Relaxed surfaces of PtSiNi (P-62m)

Miller indices refer to the conventional cell with roughly a = 6.2 Å, c = 3.3 Å. A slab's termination, or an adsorbate's site, needn't be the most stable one. Unless it was free, the lattice is the bulk crystal's, which may come from another functional.

A (11-21) slab (12 Ni, 12 Pt and 12 Si atoms), relaxed in RPBE with the first 20 atoms held:
36
Lattice="7.1667 0 0 -1.022 7.0935 0 0 0 22.3805" pbc="T T F"
Si 5.406 3.405 5.97
Si 2.599 5.836 5.97
Pt 3.957 1.183 6.185
Pt 0.607 4.085 6.185
Pt 5.097 5.884 6.395
Ni 6.653 1.499 6.5
Ni 0.535 6.799 6.5
Si 1.737 2.005 6.851
Ni 3.291 3.8 6.94
Si 5.291 0.592 8.192
Si -0.168 5.321 8.192
Pt 5.552 3.171 8.445
Pt 2.347 5.947 8.445
Ni 3.269 1.629 8.796
Ni 1.146 3.468 8.796
Pt 0.639 0.738 8.851
Ni 4.977 5.745 9.314
Si 3.415 3.942 9.357
Si 2.561 0.199 10.523
Si -0.168 2.564 10.523
Pt 5.048 0.84 10.779
Pt 0.112 5.117 10.779
Pt 2.336 2.697 11.132
Ni 4.983 3.582 11.121
Ni 2.835 5.443 11.121
Ni 0.55 0.635 11.607
Si 5.124 5.916 11.687
Si 4.378 2.216 13.027
Si 1.569 4.649 13.027
Pt 2.899 0.068 13.07
Pt -0.346 2.879 13.07
Ni 5.701 0.316 13.415
Pt 4.033 4.656 13.428
Ni -0.5 5.688 13.415
Ni 2.25 2.597 13.796
Si 0.744 0.859 13.959

A (11-21) slab with C added as an adsorbate (1 C, 12 Ni, 12 Pt and 12 Si atoms), relaxed in RPBE with the first 20 atoms held:
37
Lattice="7.1667 0 0 -1.022 7.0935 0 0 0 22.3805" pbc="T T F"
Si 0.742 0.856 5.9
Ni 2.248 2.595 6.05
Pt 4.033 4.656 6.439
Ni 5.694 0.314 6.454
Ni -0.501 5.681 6.454
Pt 2.895 0.071 6.815
Pt -0.343 2.875 6.815
Si 4.376 2.216 6.85
Si 1.569 4.647 6.85
Ni 0.539 0.623 8.235
Si 5.123 5.914 8.192
Pt 2.347 2.709 8.698
Ni 4.977 3.6 8.753
Ni 2.853 5.439 8.753
Pt 5.076 0.825 9.104
Pt 0.092 5.142 9.104
Si 2.561 0.199 9.357
Si -0.168 2.564 9.357
Si 3.415 3.942 10.523
Ni 4.977 5.745 10.566
Pt 0.6 0.693 11.098
Ni 3.205 1.635 11.089
Ni 1.161 3.406 11.089
Pt 5.514 3.181 11.462
Pt 2.362 5.911 11.461
Si 5.27 0.605 11.637
Si -0.153 5.302 11.638
Si 1.637 1.891 13.034
Ni 3.146 3.633 12.958
Pt 3.805 0.879 13.643
Ni 6.585 1.243 13.558
Pt 0.326 3.892 13.643
Ni 0.29 6.696 13.558
Si 5.158 3.019 13.972
Si 2.251 5.536 13.972
C 5.778 6.671 14.243
Pt 4.551 5.255 14.575

A (11-21) slab with C added as an adsorbate (1 C, 12 Ni, 12 Pt and 12 Si atoms), relaxed in RPBE with the first 20 atoms held:
37
Lattice="7.1667 0 0 -1.022 7.0935 0 0 0 22.3805" pbc="T T F"
Si 5.406 3.405 5.97
Si 2.599 5.836 5.97
Pt 3.957 1.183 6.185
Pt 0.607 4.085 6.185
Pt 5.097 5.884 6.395
Ni 6.653 1.499 6.5
Ni 0.535 6.799 6.5
Si 1.737 2.005 6.851
Ni 3.291 3.8 6.94
Si 5.291 0.592 8.192
Si -0.168 5.321 8.192
Pt 5.552 3.171 8.445
Pt 2.347 5.947 8.445
Ni 3.269 1.629 8.796
Ni 1.146 3.468 8.796
Pt 0.639 0.738 8.851
Ni 4.977 5.745 9.314
Si 3.415 3.942 9.357
Si 2.561 0.199 10.523
Si -0.168 2.564 10.523
Pt 5.079 0.828 10.736
Pt 0.119 5.169 10.687
Pt 2.346 2.667 11.138
Ni 4.995 3.58 11.098
Ni 2.84 5.462 11.272
Ni 0.484 0.641 11.616
Si 5.162 5.872 11.682
Si 4.272 2.181 12.943
Pt 2.763 0.349 13.045
Pt 6.631 2.739 13.324
Ni 5.595 0.185 13.402
Ni -0.357 5.623 13.448
Pt 4.356 4.513 13.564
Si 2.222 5.284 13.704
Ni 2.021 2.848 13.779
C 0.711 4.181 13.913
Si 0.604 0.784 14.003

A (11-21) slab (12 Ni, 12 Pt and 12 Si atoms), relaxed in RPBE with the first 20 atoms held:
36
Lattice="7.1667 0 0 -1.022 7.0935 0 0 0 22.3805" pbc="T T F"
Si 0.742 0.856 5.9
Ni 2.248 2.595 6.05
Pt 4.033 4.656 6.439
Ni 5.694 0.314 6.454
Ni -0.501 5.681 6.454
Pt 2.895 0.071 6.815
Pt -0.343 2.875 6.815
Si 4.376 2.216 6.85
Si 1.569 4.647 6.85
Ni 0.539 0.623 8.235
Si 5.123 5.914 8.192
Pt 2.347 2.709 8.698
Ni 4.977 3.6 8.753
Ni 2.853 5.439 8.753
Pt 5.076 0.825 9.104
Pt 0.092 5.142 9.104
Si 2.561 0.199 9.357
Si -0.168 2.564 9.357
Si 3.415 3.942 10.523
Ni 4.977 5.745 10.566
Pt 0.632 0.729 11.043
Ni 3.233 1.631 11.109
Ni 1.153 3.432 11.109
Pt 5.55 3.102 11.339
Pt 2.278 5.935 11.339
Si 5.283 0.53 11.771
Si -0.229 5.304 11.772
Ni 3.306 3.816 12.919
Si 1.738 2.006 13.047
Ni 6.655 1.51 13.394
Ni 0.545 6.802 13.394
Pt 5.098 5.886 13.515
Pt 3.944 1.202 13.726
Pt 0.628 4.075 13.726
Si 5.418 3.411 13.853
Si 2.604 5.848 13.853
